Relaxed structures from a DFT study of these cases:
- MoOCl4 adsorbed on TiN(111), with a full layer of O in the places of the next N, and H on one O in three
- the reaction O-H* + MoOCl4 → O-MoCl4(OH)* on TiN(111), with a full layer of O in the places of the next N, and H on one O in three
- the reaction O-H* + MoOCl4 → O-MoOCl3* + HCl on TiN(111), with a full layer of O in the places of the next N, and H on one O in three

They can include metastable forms and reference structures, such as a clean host or a free molecule. Learned potentials proposed many of the starting structures, and made any amorphous part.

A slab (Cl4H4MoN36O25Ti48), relaxed in r2SCAN+rVV10 with the first 48 atoms held:
118
Lattice="10.3475 0 0 -5.1737 8.9612 0 0 0 30" pbc="T T F"
O 1.725 0 6
O 6.898 0 6
O -0.862 1.494 6
O 4.312 1.494 6
O 1.725 2.987 6
O 6.898 2.987 6
O -0.862 4.481 6
O 4.312 4.481 6
O -3.449 5.974 6
O 1.725 5.974 6
O -0.862 7.468 6
O 4.312 7.468 6
Ti 3.449 0 6.95
Ti 8.623 0 6.95
Ti 0.862 1.494 6.95
Ti 6.036 1.494 6.95
Ti -1.725 2.987 6.95
Ti 3.449 2.987 6.95
Ti 0.862 4.481 6.95
Ti 6.036 4.481 6.95
Ti -1.725 5.974 6.95
Ti 3.449 5.974 6.95
Ti -4.312 7.468 6.95
Ti 0.862 7.468 6.95
N 0 0 8.17
N 5.174 0 8.17
N 2.587 1.494 8.17
N 7.761 1.494 8.17
N 0 2.987 8.17
N 5.174 2.987 8.17
N -2.587 4.481 8.17
N 2.587 4.481 8.17
N 0 5.974 8.17
N 5.174 5.974 8.17
N -2.587 7.468 8.17
N 2.587 7.468 8.17
Ti 1.725 0 9.389
Ti 6.898 0 9.389
Ti -0.862 1.494 9.389
Ti 4.312 1.494 9.389
Ti 1.725 2.987 9.389
Ti 6.898 2.987 9.389
Ti -0.862 4.481 9.389
Ti 4.312 4.481 9.389
Ti -3.449 5.974 9.389
Ti 1.725 5.974 9.389
Ti -0.862 7.468 9.389
Ti 4.312 7.468 9.389
N 0.86 1.498 10.61
N 6.034 1.497 10.613
N -1.721 2.987 10.614
N 3.454 2.986 10.61
N 0.859 4.476 10.613
N 6.035 4.477 10.611
N -1.728 5.975 10.612
N 3.448 5.978 10.612
N -4.307 7.467 10.611
N 0.865 7.467 10.611
N -1.727 8.957 10.61
N 3.446 8.958 10.609
Ti 5.173 -0.001 11.827
Ti 2.584 1.494 11.824
Ti 7.759 1.491 11.832
Ti 0 2.986 11.847
Ti 5.174 2.989 11.846
Ti 2.587 4.479 11.828
Ti 7.76 4.477 11.837
Ti -0.002 5.971 11.829
Ti 5.176 5.974 11.83
Ti -2.586 7.468 11.844
Ti 2.588 7.47 11.839
Ti 5.172 8.96 11.825
N -0.858 1.502 13.064
N 4.315 1.504 13.061
N 1.713 2.988 13.063
N 6.887 2.986 13.071
N -0.858 4.471 13.071
N 4.321 4.47 13.065
N -3.445 5.979 13.07
N 1.727 5.983 13.062
N -0.876 7.464 13.063
N 4.299 7.468 13.063
N 1.732 8.95 13.064
N -3.444 8.951 13.06
Ti 3.486 5.909 14.248
Ti 3.484 0.061 14.253
Ti 8.664 0.064 14.256
Ti 0.9 1.434 14.251
Ti 6.073 1.436 14.255
Ti 3.381 2.985 14.253
Ti 8.556 2.984 14.267
Ti 0.891 4.542 14.264
Ti 6.069 4.539 14.275
Ti -1.694 5.914 14.271
Ti 0.783 7.471 14.251
Ti 5.969 7.466 14.257
O 2.585 4.486 15.219
O 0.002 5.977 15.25
O 5.169 5.977 15.248
O -0.004 8.957 15.238
O 5.173 8.956 15.237
O 2.589 1.492 15.267
O 7.76 1.486 15.252
O 7.76 4.478 15.255
O 0.007 2.984 15.37
O 5.164 2.981 15.37
O -2.589 7.477 15.353
O 2.585 7.466 15.381
H 0.069 2.836 16.345
H 5.105 2.83 16.345
H 2.582 7.463 16.347
H -2.589 7.627 16.337
Cl 0.327 1.599 18.073
Cl 4.874 1.62 18.084
Cl 2.592 3.875 18.147
Cl -2.562 8.259 18.232
Mo 2.598 1.634 18.692
O 2.593 1.632 20.334

A slab (Cl4H4MoN36O25Ti48), relaxed in r2SCAN+rVV10 with the first 48 atoms held:
118
Lattice="10.3475 0 0 -5.1737 8.9612 0 0 0 30" pbc="T T F"
O 1.725 0 6
O 6.898 0 6
O -0.862 1.494 6
O 4.312 1.494 6
O 1.725 2.987 6
O 6.898 2.987 6
O -0.862 4.481 6
O 4.312 4.481 6
O -3.449 5.974 6
O 1.725 5.974 6
O -0.862 7.468 6
O 4.312 7.468 6
Ti 3.449 0 6.95
Ti 8.623 0 6.95
Ti 0.862 1.494 6.95
Ti 6.036 1.494 6.95
Ti -1.725 2.987 6.95
Ti 3.449 2.987 6.95
Ti 0.862 4.481 6.95
Ti 6.036 4.481 6.95
Ti -1.725 5.974 6.95
Ti 3.449 5.974 6.95
Ti -4.312 7.468 6.95
Ti 0.862 7.468 6.95
N 0 0 8.17
N 5.174 0 8.17
N 2.587 1.494 8.17
N 7.761 1.494 8.17
N 0 2.987 8.17
N 5.174 2.987 8.17
N -2.587 4.481 8.17
N 2.587 4.481 8.17
N 0 5.974 8.17
N 5.174 5.974 8.17
N -2.587 7.468 8.17
N 2.587 7.468 8.17
Ti 1.725 0 9.389
Ti 6.898 0 9.389
Ti -0.862 1.494 9.389
Ti 4.312 1.494 9.389
Ti 1.725 2.987 9.389
Ti 6.898 2.987 9.389
Ti -0.862 4.481 9.389
Ti 4.312 4.481 9.389
Ti -3.449 5.974 9.389
Ti 1.725 5.974 9.389
Ti -0.862 7.468 9.389
Ti 4.312 7.468 9.389
N 0.861 1.488 10.617
N 6.036 1.501 10.618
N -1.709 2.969 10.602
N 3.464 3.003 10.601
N 0.862 4.472 10.618
N 6.035 4.487 10.617
N -1.732 5.979 10.61
N 3.453 5.984 10.616
N -4.306 7.468 10.608
N 0.847 7.469 10.594
N -1.734 8.958 10.611
N 3.452 8.955 10.616
Ti 5.157 0 11.82
Ti 2.615 1.535 11.79
Ti 7.78 1.481 11.842
Ti -2.557 4.438 11.788
Ti 2.606 4.496 11.831
Ti -0.012 5.977 11.823
Ti 2.526 7.47 11.812
Ti 0.007 2.96 11.859
Ti 5.179 3.013 11.86
Ti 5.194 6.022 11.874
Ti -2.631 7.466 11.89
Ti 5.191 8.914 11.877
N 1.755 0.031 13.023
N -3.421 5.943 13.024
N -0.873 7.467 13.049
N 4.246 7.468 13.015
N -0.849 1.496 13.076
N 4.313 1.506 13.068
N 1.716 2.984 13.073
N 6.89 2.987 13.07
N -0.862 4.467 13.064
N 4.318 4.475 13.064
N 1.726 5.989 13.062
N 1.725 8.947 13.069
Ti 3.432 0.042 14.205
Ti 8.716 0.01 14.227
Ti 0.894 1.357 14.233
Ti 6.078 4.581 14.205
Ti -1.742 5.928 14.204
Ti 3.516 5.961 14.202
Ti 6.07 1.41 14.272
Ti 3.35 2.98 14.286
Ti 8.525 2.99 14.283
Ti 0.899 4.565 14.259
Ti 0.777 7.469 14.27
O 7.759 1.481 15.235
O -2.583 4.489 15.246
O 2.589 4.488 15.224
O -0.023 5.977 15.242
O -0.022 8.953 15.246
O 2.588 1.483 15.251
O 5.17 2.996 15.35
O 2.572 7.465 15.348
O -5.159 8.96 15.349
O 0.004 2.987 15.364
O 5.177 5.966 15.36
O -2.55 7.471 15.486
H 0.027 2.996 16.328
H 5.22 3.13 16.316
Ti 5.79 7.412 16.326
H -1.997 7.455 16.285
H 2.734 7.501 16.313
O 4.192 7.672 17.425
Cl 5.786 4.312 18.158
Cl -3.353 7.45 18.343
Cl 2.59 5.328 18.448
Mo 4.651 6.294 18.503
Cl 4.776 6.91 20.67

A slab (Cl4H4MoN36O25Ti48), relaxed in r2SCAN+rVV10 with the first 48 atoms held:
118
Lattice="10.3475 0 0 -5.1737 8.9612 0 0 0 30" pbc="T T F"
O 1.725 0 6
O 6.898 0 6
O -0.862 1.494 6
O 4.312 1.494 6
O 1.725 2.987 6
O 6.898 2.987 6
O -0.862 4.481 6
O 4.312 4.481 6
O -3.449 5.974 6
O 1.725 5.974 6
O -0.862 7.468 6
O 4.312 7.468 6
Ti 3.449 0 6.95
Ti 8.623 0 6.95
Ti 0.862 1.494 6.95
Ti 6.036 1.494 6.95
Ti -1.725 2.987 6.95
Ti 3.449 2.987 6.95
Ti 0.862 4.481 6.95
Ti 6.036 4.481 6.95
Ti -1.725 5.974 6.95
Ti 3.449 5.974 6.95
Ti -4.312 7.468 6.95
Ti 0.862 7.468 6.95
N 0 0 8.17
N 5.174 0 8.17
N 2.587 1.494 8.17
N 7.761 1.494 8.17
N 0 2.987 8.17
N 5.174 2.987 8.17
N -2.587 4.481 8.17
N 2.587 4.481 8.17
N 0 5.974 8.17
N 5.174 5.974 8.17
N -2.587 7.468 8.17
N 2.587 7.468 8.17
Ti 1.725 0 9.389
Ti 6.898 0 9.389
Ti -0.862 1.494 9.389
Ti 4.312 1.494 9.389
Ti 1.725 2.987 9.389
Ti 6.898 2.987 9.389
Ti -0.862 4.481 9.389
Ti 4.312 4.481 9.389
Ti -3.449 5.974 9.389
Ti 1.725 5.974 9.389
Ti -0.862 7.468 9.389
Ti 4.312 7.468 9.389
N 0.868 1.492 10.617
N 6.03 1.495 10.618
N -1.719 2.982 10.619
N 3.455 2.98 10.616
N 0.868 4.459 10.6
N 6.044 4.493 10.593
N -1.722 5.983 10.611
N 3.441 5.98 10.619
N -4.304 7.473 10.611
N 0.858 7.472 10.618
N -1.727 8.956 10.608
N 3.426 8.957 10.601
Ti 7.74 1.481 11.845
Ti 5.203 3.039 11.812
Ti -2.58 4.493 11.817
Ti 2.588 4.457 11.833
Ti 0.024 5.928 11.792
Ti 5.18 5.982 11.82
Ti 5.123 8.96 11.791
Ti 5.124 0.008 11.878
Ti 2.619 1.452 11.875
Ti 0.022 2.971 11.865
Ti -2.566 7.507 11.892
Ti 2.56 7.481 11.867
N 4.344 1.549 13.016
N -3.443 5.985 13.045
N -0.851 7.425 13.023
N -3.485 8.953 13.028
N -0.858 1.499 13.073
N 1.719 2.984 13.065
N 6.885 2.991 13.07
N -0.851 4.469 13.068
N 4.322 4.473 13.06
N 1.724 5.981 13.076
N 4.297 7.476 13.065
N 1.719 8.949 13.081
Ti 0.92 1.408 14.199
Ti 5.999 1.407 14.225
Ti 3.406 2.945 14.196
Ti -1.674 5.953 14.195
Ti 0.729 7.498 14.226
Ti 5.992 7.506 14.191
Ti 8.674 0.084 14.292
Ti 8.536 2.995 14.274
Ti 0.906 4.567 14.296
Ti 6.084 4.564 14.257
Ti 3.501 5.901 14.257
O 7.743 1.497 15.243
O -2.588 4.501 15.247
O 2.593 4.47 15.234
O 5.19 5.99 15.244
O 0.009 2.98 15.343
O 5.178 3.018 15.344
O -0.013 5.974 15.256
O -5.165 8.953 15.253
O 2.622 1.484 15.385
O 2.58 7.465 15.369
O -0.059 8.95 15.354
O -2.597 7.418 15.502
Ti 3.479 0.166 16.295
H 0.142 2.827 16.303
H 5.17 2.992 16.315
H -2.945 6.929 16.266
H 2.582 7.423 16.333
O 0.993 2.105 17.672
Cl 4.867 1.409 17.892
Cl -2.738 8.296 18.273
Mo 2.473 1.844 18.411
Cl 3.142 4.037 18.687
Cl 2.119 1.489 20.626

A slab (Cl4H4MoN36O25Ti48), relaxed in r2SCAN+rVV10 with the first 48 atoms held:
118
Lattice="10.3475 0 0 -5.1737 8.9612 0 0 0 30" pbc="T T F"
O 1.725 0 6
O 6.898 0 6
O -0.862 1.494 6
O 4.312 1.494 6
O 1.725 2.987 6
O 6.898 2.987 6
O -0.862 4.481 6
O 4.312 4.481 6
O -3.449 5.974 6
O 1.725 5.974 6
O -0.862 7.468 6
O 4.312 7.468 6
Ti 3.449 0 6.95
Ti 8.623 0 6.95
Ti 0.862 1.494 6.95
Ti 6.036 1.494 6.95
Ti -1.725 2.987 6.95
Ti 3.449 2.987 6.95
Ti 0.862 4.481 6.95
Ti 6.036 4.481 6.95
Ti -1.725 5.974 6.95
Ti 3.449 5.974 6.95
Ti -4.312 7.468 6.95
Ti 0.862 7.468 6.95
N 0 0 8.17
N 5.174 0 8.17
N 2.587 1.494 8.17
N 7.761 1.494 8.17
N 0 2.987 8.17
N 5.174 2.987 8.17
N -2.587 4.481 8.17
N 2.587 4.481 8.17
N 0 5.974 8.17
N 5.174 5.974 8.17
N -2.587 7.468 8.17
N 2.587 7.468 8.17
Ti 1.725 0 9.389
Ti 6.898 0 9.389
Ti -0.862 1.494 9.389
Ti 4.312 1.494 9.389
Ti 1.725 2.987 9.389
Ti 6.898 2.987 9.389
Ti -0.862 4.481 9.389
Ti 4.312 4.481 9.389
Ti -3.449 5.974 9.389
Ti 1.725 5.974 9.389
Ti -0.862 7.468 9.389
Ti 4.312 7.468 9.389
N 0.868 1.516 10.6
N 6.043 1.481 10.593
N -1.717 2.992 10.619
N 3.453 2.994 10.617
N 0.87 4.483 10.619
N 6.028 4.48 10.617
N -1.744 5.977 10.603
N 3.445 5.977 10.61
N 0.871 7.461 10.612
N 6.032 7.463 10.617
N -1.732 8.958 10.618
N 3.45 8.952 10.611
Ti 0.022 0.043 11.788
Ti 2.584 1.517 11.837
Ti 7.764 1.481 11.817
Ti 5.202 2.938 11.811
Ti 7.736 4.49 11.839
Ti -0.047 5.975 11.797
Ti 0.009 8.95 11.818
Ti 0.024 3.006 11.866
Ti 2.618 4.52 11.886
Ti 5.125 5.963 11.875
Ti 2.61 7.429 11.893
Ti -2.61 7.458 11.858
N 4.34 4.423 13.02
N 1.698 5.981 13.047
N 4.319 7.511 13.023
N 1.731 8.951 13.046
N -0.85 1.506 13.061
N 4.321 1.5 13.057
N 1.718 2.993 13.072
N 6.885 2.983 13.065
N -0.854 4.474 13.074
N -3.455 5.982 13.073
N -0.877 7.461 13.062
N -3.449 8.952 13.069
Ti 8.677 0.035 14.195
Ti 3.408 3.029 14.207
Ti 6 4.549 14.221
Ti 0.931 4.561 14.226
Ti 0.811 7.436 14.19
Ti 5.911 7.448 14.206
Ti 3.501 0.069 14.258
Ti 0.91 1.414 14.284
Ti 6.081 1.425 14.258
Ti 8.538 2.984 14.271
Ti -1.679 5.888 14.283
O 2.596 1.489 15.233
O 7.763 1.477 15.243
O 7.741 4.48 15.237
O -0.007 5.986 15.233
O 0.015 8.95 15.244
O 5.164 8.96 15.249
O 0.004 2.989 15.34
O 5.189 2.967 15.334
O 5.094 5.964 15.32
O -2.601 7.463 15.365
O 2.613 4.432 15.483
O 2.571 7.59 15.548
Ti 3.483 5.9 16.24
H 4.971 2.899 16.296
H 0.112 2.972 16.324
H -2.61 7.488 16.33
H 2.175 8.079 16.288
O 3.951 2.942 17.58
Cl 1.495 6.087 17.83
Cl 0.865 2.765 18.218
Mo 2.822 4.048 18.158
Cl 4.633 5.829 18.273
Cl 2.99 4.021 20.421

A slab (Cl4H4MoN36O25Ti48), relaxed in r2SCAN+rVV10 with the first 48 atoms held:
118
Lattice="10.3475 0 0 -5.1737 8.9612 0 0 0 30" pbc="T T F"
O 1.725 0 6
O 6.898 0 6
O -0.862 1.494 6
O 4.312 1.494 6
O 1.725 2.987 6
O 6.898 2.987 6
O -0.862 4.481 6
O 4.312 4.481 6
O -3.449 5.974 6
O 1.725 5.974 6
O -0.862 7.468 6
O 4.312 7.468 6
Ti 3.449 0 6.95
Ti 8.623 0 6.95
Ti 0.862 1.494 6.95
Ti 6.036 1.494 6.95
Ti -1.725 2.987 6.95
Ti 3.449 2.987 6.95
Ti 0.862 4.481 6.95
Ti 6.036 4.481 6.95
Ti -1.725 5.974 6.95
Ti 3.449 5.974 6.95
Ti -4.312 7.468 6.95
Ti 0.862 7.468 6.95
N 0 0 8.17
N 5.174 0 8.17
N 2.587 1.494 8.17
N 7.761 1.494 8.17
N 0 2.987 8.17
N 5.174 2.987 8.17
N -2.587 4.481 8.17
N 2.587 4.481 8.17
N 0 5.974 8.17
N 5.174 5.974 8.17
N -2.587 7.468 8.17
N 2.587 7.468 8.17
Ti 1.725 0 9.389
Ti 6.898 0 9.389
Ti -0.862 1.494 9.389
Ti 4.312 1.494 9.389
Ti 1.725 2.987 9.389
Ti 6.898 2.987 9.389
Ti -0.862 4.481 9.389
Ti 4.312 4.481 9.389
Ti -3.449 5.974 9.389
Ti 1.725 5.974 9.389
Ti -0.862 7.468 9.389
Ti 4.312 7.468 9.389
N 0.862 1.498 10.612
N 6.033 1.495 10.613
N -1.72 2.986 10.611
N 3.454 2.986 10.612
N 0.859 4.477 10.611
N 6.035 4.475 10.61
N -1.726 5.978 10.612
N 3.445 5.978 10.61
N -4.306 7.468 10.611
N 0.864 7.468 10.613
N -1.726 8.959 10.613
N 3.446 8.957 10.611
Ti 0.001 0.001 11.825
Ti 5.173 -0.001 11.839
Ti 2.587 1.495 11.835
Ti 7.76 1.492 11.832
Ti 0.002 2.987 11.843
Ti 5.175 2.987 11.846
Ti -2.585 4.477 11.826
Ti 2.585 4.479 11.828
Ti -0.002 5.974 11.833
Ti 5.173 5.973 11.82
Ti -2.586 7.469 11.845
Ti 2.584 7.468 11.844
N -0.857 1.503 13.065
N 4.315 1.5 13.075
N 1.713 2.986 13.068
N 6.886 2.985 13.065
N -0.856 4.471 13.066
N 4.317 4.466 13.06
N -3.442 5.982 13.058
N 1.727 5.984 13.064
N -0.873 7.468 13.073
N 4.299 7.469 13.056
N -3.441 8.951 13.065
N 1.728 8.951 13.071
Ti 6.071 4.544 14.248
Ti 3.483 5.911 14.241
Ti 5.964 7.468 14.247
Ti 3.481 0.054 14.276
Ti 8.653 0.061 14.256
Ti 0.895 1.422 14.254
Ti 6.07 1.432 14.268
Ti 3.376 2.982 14.263
Ti 8.546 2.99 14.252
Ti 0.905 4.542 14.254
Ti -1.688 5.917 14.265
Ti 0.791 7.466 14.272
O -2.585 4.479 15.238
O 2.59 4.483 15.25
O 5.172 5.976 15.229
O 5.17 8.955 15.245
O 2.58 1.492 15.254
O 7.765 1.495 15.252
O 0 5.967 15.253
O -0.001 8.959 15.257
O -0.001 2.985 15.384
O 5.171 2.995 15.37
O -2.603 7.453 15.365
O 2.596 7.464 15.357
H -0.001 2.982 16.349
H 5.222 3.146 16.338
H -2.775 7.408 16.345
H 2.773 7.372 16.32
O 3.723 6.878 17.692
Cl 6.006 4.375 18.003
Cl -3.569 7.464 18.224
Mo 4.798 6.233 18.795
Cl 3.45 4.697 19.841
Cl 4.772 7.501 20.678

A slab (Cl3H3MoN36O25Ti48, net moment 1 μB), relaxed in r2SCAN+rVV10 with the first 48 atoms held:
116
Lattice="10.3475 0 0 -5.1737 8.9612 0 0 0 30" pbc="T T F"
O 1.725 0 6
O 6.898 0 6
O -0.862 1.494 6
O 4.311 1.494 6
O 1.725 2.987 6
O 6.898 2.987 6
O -0.862 4.481 6
O 4.311 4.481 6
O -3.449 5.974 6
O 1.725 5.974 6
O -0.862 7.468 6
O 4.312 7.468 6
Ti 3.449 0 6.95
Ti 8.623 0 6.95
Ti 0.862 1.494 6.95
Ti 6.036 1.494 6.95
Ti -1.725 2.987 6.95
Ti 3.449 2.987 6.95
Ti 0.862 4.481 6.95
Ti 6.036 4.481 6.95
Ti -1.725 5.974 6.95
Ti 3.449 5.974 6.95
Ti -4.311 7.468 6.95
Ti 0.862 7.468 6.95
N 0 0 8.169
N 5.174 0 8.169
N 2.587 1.494 8.169
N 7.761 1.494 8.169
N 0 2.987 8.169
N 5.174 2.987 8.169
N -2.587 4.481 8.169
N 2.587 4.481 8.169
N 0 5.974 8.169
N 5.174 5.974 8.169
N -2.587 7.468 8.169
N 2.587 7.468 8.169
Ti 1.725 0 9.389
Ti 6.898 0 9.389
Ti -0.862 1.494 9.389
Ti 4.311 1.494 9.389
Ti 1.725 2.987 9.389
Ti 6.898 2.987 9.389
Ti -0.862 4.481 9.389
Ti 4.311 4.481 9.389
Ti -3.449 5.974 9.389
Ti 1.725 5.974 9.389
Ti -0.862 7.468 9.389
Ti 4.312 7.468 9.389
N 8.62 0.001 10.614
N 0.86 1.499 10.61
N 6.041 1.49 10.612
N -1.721 2.985 10.613
N 3.459 2.984 10.611
N 0.86 4.48 10.612
N 6.034 4.475 10.612
N -1.732 5.975 10.613
N 3.447 5.979 10.611
N 0.864 7.466 10.61
N 6.031 7.471 10.611
N -1.725 8.957 10.613
Ti -0.003 0.01 11.837
Ti 5.174 0 11.832
Ti 2.58 1.493 11.829
Ti 7.761 1.503 11.833
Ti 5.191 2.967 11.844
Ti 2.591 4.468 11.812
Ti 7.76 4.471 11.846
Ti -0.015 5.981 11.813
Ti 5.178 5.968 11.823
Ti -2.602 7.467 11.829
Ti -0.001 2.993 11.851
Ti 2.584 7.473 11.851
N 4.318 1.505 13.059
N 9.478 1.489 13.079
N 1.711 2.985 13.057
N 6.885 2.987 13.069
N -0.859 4.467 13.061
N 4.308 4.488 13.061
N -3.44 5.988 13.063
N 1.724 5.979 13.052
N -0.858 7.464 13.068
N 4.302 7.462 13.059
N -3.435 8.95 13.062
N 1.728 8.953 13.068
Ti 3.497 0.067 14.245
Ti 6.077 1.443 14.244
Ti 3.375 2.997 14.24
Ti 8.555 2.974 14.247
Ti 0.9 4.538 14.234
Ti 6.075 4.542 14.247
Ti -1.689 5.895 14.248
Ti 5.962 7.477 14.244
Ti 8.632 0.005 14.299
Ti 0.907 1.433 14.251
Ti 3.461 5.978 14.332
Ti 0.847 7.468 14.339
O 0.018 0.013 15.237
O 2.597 1.495 15.244
O 2.593 4.487 15.237
O -0.003 5.977 15.246
O 5.169 5.972 15.247
O 2.564 7.445 15.218
O 0.021 2.998 15.337
O 5.159 3.003 15.313
O 7.753 4.48 15.255
O -0.003 8.946 15.255
O -2.586 7.466 15.374
O 7.753 1.48 15.461
H 5.222 2.874 16.293
H -0.13 3.016 16.304
H -2.588 7.464 16.339
O -1.281 2.835 17.573
Mo 7.972 1.589 17.786
Cl 3.627 8.448 17.778
Cl 5.701 2.077 17.989
Cl 8.007 1.549 20.073
